Relaxed structures from a DFT study of TiI4 adsorbed on Si/Ti-terminated C54-TiSi2(131) (axes a < b < c)

They can include metastable forms and reference structures, such as a clean host or a free molecule. Learned potentials proposed many of the starting structures, and made any amorphous part.

A slab (I4Si48Ti25), relaxed in rev-vdW-DF2 with the first 36 atoms held:
77
Lattice="11.2998 0 0 -0.3276 9.7828 0 0 0 25" pbc="T T F"
Ti 2.534 0.134 6.02
Si -0.004 1.211 6
Si 8.731 2.317 6.04
Ti 6.192 3.394 6.02
Si 3.653 4.472 6
Si 1.088 5.578 6.04
Ti 9.849 6.655 6.02
Si 7.311 7.733 6
Si 4.746 8.839 6.04
Si 6.667 0.95 6.575
Si 4.103 2.057 6.615
Ti 1.564 3.134 6.596
Si 10.325 4.211 6.575
Si 7.76 5.317 6.615
Ti 5.221 6.395 6.596
Si 2.682 7.472 6.575
Si 0.117 8.578 6.615
Ti 8.879 9.656 6.596
Si 4.083 0.167 8.302
Si 1.518 1.274 8.342
Ti 10.279 2.351 8.322
Si 7.74 3.428 8.302
Si 5.175 4.535 8.342
Ti 2.636 5.612 8.322
Si 0.098 6.689 8.302
Si 8.832 7.796 8.342
Ti 6.294 8.873 8.322
Si 8.189 1.013 8.918
Ti 5.651 2.09 8.898
Si 3.112 3.168 8.878
Si 0.547 4.274 8.918
Ti 9.308 5.351 8.898
Si 6.769 6.428 8.878
Si 4.204 7.535 8.918
Ti 1.666 8.612 8.898
Si 10.427 9.69 8.878
Si 0.518 2.406 10.624
Si 4.182 5.639 10.611
Si 7.831 8.913 10.641
Si 5.628 0.234 10.664
Ti 3.065 1.322 10.652
Si 9.229 3.508 10.691
Ti 6.723 4.58 10.661
Si 1.598 6.781 10.7
Ti 10.358 7.852 10.686
Ti 9.749 1.041 11.142
Si 10.832 5.381 11.129
Si 0.97 0.002 11.237
Si 7.208 2.128 11.215
Ti 2.079 4.307 11.227
Ti 5.748 7.55 11.201
Si 3.242 8.673 11.191
Si 4.638 3.248 11.276
Si 8.247 6.527 11.281
Si 4.62 1.356 12.917
Si 2.059 2.454 12.94
Si 8.324 4.575 12.917
Ti 3.157 6.818 12.87
Ti 7.121 0.314 12.985
Ti 10.834 3.563 12.953
Si 5.651 5.724 12.974
Si 0.659 7.933 12.991
Si 9.278 9.043 12.955
Si 1.002 5.566 13.325
Si 11.253 1.044 13.38
Si 8.824 2.114 13.418
Si 3.64 4.355 13.428
Ti 9.824 6.582 13.431
Si 4.725 8.674 13.435
Ti 2.546 0.062 13.509
Si 7.275 7.57 13.473
Ti 6.201 3.244 13.637
Ti 3.666 2.525 15.21
I 6.342 1.229 15.703
I 1.026 3.781 15.742
I 2.534 0.202 16.251
I 5.176 4.582 16.293

A slab (I4Si48Ti25), relaxed in rev-vdW-DF2 with the first 36 atoms held:
77
Lattice="11.2998 0 0 -0.3276 9.7828 0 0 0 25" pbc="T T F"
Ti 2.534 0.134 6.02
Si -0.004 1.211 6
Si 8.731 2.317 6.04
Ti 6.192 3.394 6.02
Si 3.653 4.472 6
Si 1.088 5.578 6.04
Ti 9.849 6.655 6.02
Si 7.311 7.733 6
Si 4.746 8.839 6.04
Si 6.667 0.95 6.575
Si 4.103 2.057 6.615
Ti 1.564 3.134 6.596
Si 10.325 4.211 6.575
Si 7.76 5.317 6.615
Ti 5.221 6.395 6.596
Si 2.682 7.472 6.575
Si 0.117 8.578 6.615
Ti 8.879 9.656 6.596
Si 4.083 0.167 8.302
Si 1.518 1.274 8.342
Ti 10.279 2.351 8.322
Si 7.74 3.428 8.302
Si 5.175 4.535 8.342
Ti 2.636 5.612 8.322
Si 0.098 6.689 8.302
Si 8.832 7.796 8.342
Ti 6.294 8.873 8.322
Si 8.189 1.013 8.918
Ti 5.651 2.09 8.898
Si 3.112 3.168 8.878
Si 0.547 4.274 8.918
Ti 9.308 5.351 8.898
Si 6.769 6.428 8.878
Si 4.204 7.535 8.918
Ti 1.666 8.612 8.898
Si 10.427 9.69 8.878
Si 0.52 2.391 10.637
Si 4.177 5.659 10.62
Ti 10.376 7.832 10.649
Si 7.835 8.937 10.622
Si 5.577 0.251 10.685
Ti 3.071 1.324 10.652
Si 9.246 3.508 10.719
Ti 6.707 4.601 10.695
Si 1.614 6.766 10.678
Si 7.164 2.118 11.129
Ti 2.099 4.299 11.189
Si 10.866 5.387 11.197
Si 8.281 6.554 11.245
Ti 5.749 7.583 11.161
Si 3.239 8.662 11.162
Si 0.663 9.752 11.203
Ti 9.736 1.037 11.303
Si 4.605 3.275 11.296
Ti 7.146 0.275 12.946
Si 4.691 1.304 12.893
Si 2.064 2.451 12.926
Si 8.245 4.736 12.921
Si 5.591 5.795 12.945
Ti 3.146 6.82 12.872
Si 0.685 7.828 12.934
Si 9.298 8.89 12.927
Ti 10.818 3.539 12.993
Si 8.613 2.304 13.246
Si 0.14 0.907 13.345
Si 1.124 5.425 13.423
Ti 2.256 9.77 13.427
Ti 6.165 3.355 13.514
Si 3.587 4.353 13.475
Si 7.191 7.562 13.459
Si 4.761 8.633 13.506
Ti 9.877 6.508 13.555
Ti 8.733 3.772 15.262
I 8.166 0.782 15.678
I 0.016 3.01 15.828
I 6.165 4.041 16.203
I 9.46 6.339 16.246

A slab (I4Si48Ti25), relaxed in rev-vdW-DF2 with the first 36 atoms held:
77
Lattice="11.2998 0 0 -0.3276 9.7828 0 0 0 25" pbc="T T F"
Ti 2.534 0.134 6.02
Si -0.004 1.211 6
Si 8.731 2.317 6.04
Ti 6.192 3.394 6.02
Si 3.653 4.472 6
Si 1.088 5.578 6.04
Ti 9.849 6.655 6.02
Si 7.311 7.733 6
Si 4.746 8.839 6.04
Si 6.667 0.95 6.575
Si 4.103 2.057 6.615
Ti 1.564 3.134 6.596
Si 10.325 4.211 6.575
Si 7.76 5.317 6.615
Ti 5.221 6.395 6.596
Si 2.682 7.472 6.575
Si 0.117 8.578 6.615
Ti 8.879 9.656 6.596
Si 4.083 0.167 8.302
Si 1.518 1.274 8.342
Ti 10.279 2.351 8.322
Si 7.74 3.428 8.302
Si 5.175 4.535 8.342
Ti 2.636 5.612 8.322
Si 0.098 6.689 8.302
Si 8.832 7.796 8.342
Ti 6.294 8.873 8.322
Si 8.189 1.013 8.918
Ti 5.651 2.09 8.898
Si 3.112 3.168 8.878
Si 0.547 4.274 8.918
Ti 9.308 5.351 8.898
Si 6.769 6.428 8.878
Si 4.204 7.535 8.918
Ti 1.666 8.612 8.898
Si 10.427 9.69 8.878
Si 0.516 2.384 10.607
Si 4.166 5.672 10.621
Ti 10.393 7.848 10.642
Si 7.85 8.907 10.6
Si 5.604 0.259 10.686
Ti 3.042 1.325 10.685
Si 9.265 3.497 10.659
Ti 6.71 4.579 10.68
Si 1.592 6.765 10.69
Si 3.188 8.633 11.124
Ti 9.731 1.043 11.209
Si 7.212 2.142 11.207
Si 4.624 3.247 11.229
Ti 2.087 4.299 11.191
Si 10.879 5.4 11.189
Si 8.332 6.465 11.222
Si 0.936 0.007 11.284
Ti 5.747 7.58 11.27
Ti 7.165 0.279 12.937
Ti 10.798 3.537 12.867
Si 0.702 7.81 12.907
Si 9.419 8.982 12.93
Si 4.623 1.442 13.028
Si 1.946 2.477 12.951
Si 8.316 4.598 13.017
Si 5.67 5.696 12.985
Ti 3.169 6.794 12.974
Si 4.569 8.858 13.223
Si 7.454 7.506 13.273
Ti 2.504 0.049 13.44
Si 3.631 4.254 13.364
Si 11.24 1.092 13.543
Si 8.758 2.165 13.457
Ti 6.226 3.315 13.539
Si 1.069 5.383 13.484
Ti 9.863 6.505 13.537
Ti 6.985 6.016 15.266
I 6.879 9.092 15.69
I 4.198 6.518 15.844
I 6.588 3.455 16.266
I 9.57 6.277 16.272

A slab (I4Si48Ti25), relaxed in rev-vdW-DF2 with the first 36 atoms held:
77
Lattice="11.2998 0 0 -0.3276 9.7828 0 0 0 25" pbc="T T F"
Ti 2.534 0.134 6.02
Si -0.004 1.211 6
Si 8.731 2.317 6.04
Ti 6.192 3.394 6.02
Si 3.653 4.472 6
Si 1.088 5.578 6.04
Ti 9.849 6.655 6.02
Si 7.311 7.733 6
Si 4.746 8.839 6.04
Si 6.667 0.95 6.575
Si 4.103 2.057 6.615
Ti 1.564 3.134 6.596
Si 10.325 4.211 6.575
Si 7.76 5.317 6.615
Ti 5.221 6.395 6.596
Si 2.682 7.472 6.575
Si 0.117 8.578 6.615
Ti 8.879 9.656 6.596
Si 4.083 0.167 8.302
Si 1.518 1.274 8.342
Ti 10.279 2.351 8.322
Si 7.74 3.428 8.302
Si 5.175 4.535 8.342
Ti 2.636 5.612 8.322
Si 0.098 6.689 8.302
Si 8.832 7.796 8.342
Ti 6.294 8.873 8.322
Si 8.189 1.013 8.918
Ti 5.651 2.09 8.898
Si 3.112 3.168 8.878
Si 0.547 4.274 8.918
Ti 9.308 5.351 8.898
Si 6.769 6.428 8.878
Si 4.204 7.535 8.918
Ti 1.666 8.612 8.898
Si 10.427 9.69 8.878
Si 0.518 2.383 10.614
Ti 10.373 7.854 10.636
Si 7.848 8.906 10.617
Si 5.597 0.251 10.695
Ti 3.05 1.321 10.683
Si 9.258 3.513 10.666
Ti 6.692 4.607 10.716
Si 4.156 5.658 10.657
Si 1.623 6.769 10.684
Ti 9.738 1.041 11.177
Si 7.223 2.161 11.193
Ti 2.077 4.288 11.191
Si 10.878 5.405 11.185
Ti 5.778 7.544 11.162
Si 3.237 8.649 11.186
Si 0.946 0.008 11.271
Si 4.598 3.255 11.281
Si 8.297 6.51 11.307
Si 0.627 7.817 12.784
Ti 7.16 0.308 12.885
Si 4.675 1.318 12.935
Ti 10.8 3.526 12.863
Si 1.982 2.452 12.996
Si 8.325 4.573 12.996
Ti 3.099 6.878 13.033
Si 9.343 9.015 12.997
Si 5.65 5.789 13.074
Si 3.564 4.342 13.426
Si 4.825 8.672 13.361
Si 11.216 1.075 13.495
Si 8.788 2.108 13.495
Ti 6.193 3.318 13.515
Si 1.071 5.362 13.481
Ti 9.858 6.502 13.535
Si 7.314 7.623 13.472
Ti 2.233 9.742 13.524
Ti 7.278 5.785 15.296
I 2.27 8.242 15.77
I 6.359 3.375 16.238
I 9.783 6.28 16.258
I 5.969 7.353 16.91

A slab (I4Si48Ti25), relaxed in rev-vdW-DF2 with the first 36 atoms held:
77
Lattice="11.2998 0 0 -0.3276 9.7828 0 0 0 25" pbc="T T F"
Ti 2.534 0.134 6.02
Si -0.004 1.211 6
Si 8.731 2.317 6.04
Ti 6.192 3.394 6.02
Si 3.653 4.472 6
Si 1.088 5.578 6.04
Ti 9.849 6.655 6.02
Si 7.311 7.733 6
Si 4.746 8.839 6.04
Si 6.667 0.95 6.575
Si 4.103 2.057 6.615
Ti 1.564 3.134 6.596
Si 10.325 4.211 6.575
Si 7.76 5.317 6.615
Ti 5.221 6.395 6.596
Si 2.682 7.472 6.575
Si 0.117 8.578 6.615
Ti 8.879 9.656 6.596
Si 4.083 0.167 8.302
Si 1.518 1.274 8.342
Ti 10.279 2.351 8.322
Si 7.74 3.428 8.302
Si 5.175 4.535 8.342
Ti 2.636 5.612 8.322
Si 0.098 6.689 8.302
Si 8.832 7.796 8.342
Ti 6.294 8.873 8.322
Si 8.189 1.013 8.918
Ti 5.651 2.09 8.898
Si 3.112 3.168 8.878
Si 0.547 4.274 8.918
Ti 9.308 5.351 8.898
Si 6.769 6.428 8.878
Si 4.204 7.535 8.918
Ti 1.666 8.612 8.898
Si 10.427 9.69 8.878
Si 0.519 2.391 10.637
Si 4.176 5.66 10.62
Si 7.834 8.938 10.624
Si 5.577 0.251 10.684
Ti 3.07 1.324 10.652
Si 9.246 3.509 10.719
Ti 6.706 4.601 10.695
Si 1.614 6.767 10.678
Ti 10.376 7.832 10.652
Si 7.165 2.118 11.128
Ti 2.098 4.299 11.189
Si 10.865 5.388 11.198
Si 8.28 6.554 11.244
Ti 5.748 7.584 11.161
Si 3.239 8.662 11.162
Si 0.664 9.751 11.202
Ti 9.736 1.038 11.306
Si 4.604 3.275 11.296
Ti 7.143 0.275 12.947
Si 4.691 1.304 12.892
Si 2.063 2.451 12.927
Si 8.244 4.737 12.922
Si 5.59 5.798 12.947
Ti 3.145 6.82 12.872
Si 0.684 7.827 12.934
Si 9.297 8.891 12.933
Ti 10.817 3.539 12.991
Si 8.61 2.305 13.244
Si 0.142 0.906 13.344
Si 1.123 5.423 13.423
Ti 2.256 9.77 13.427
Ti 6.163 3.356 13.513
Si 3.587 4.353 13.474
Si 7.192 7.561 13.459
Si 4.762 8.63 13.506
Ti 9.877 6.508 13.557
Ti 8.725 3.767 15.262
I 8.15 0.785 15.68
I 0.006 2.989 15.822
I 6.16 4.049 16.2
I 9.465 6.331 16.252
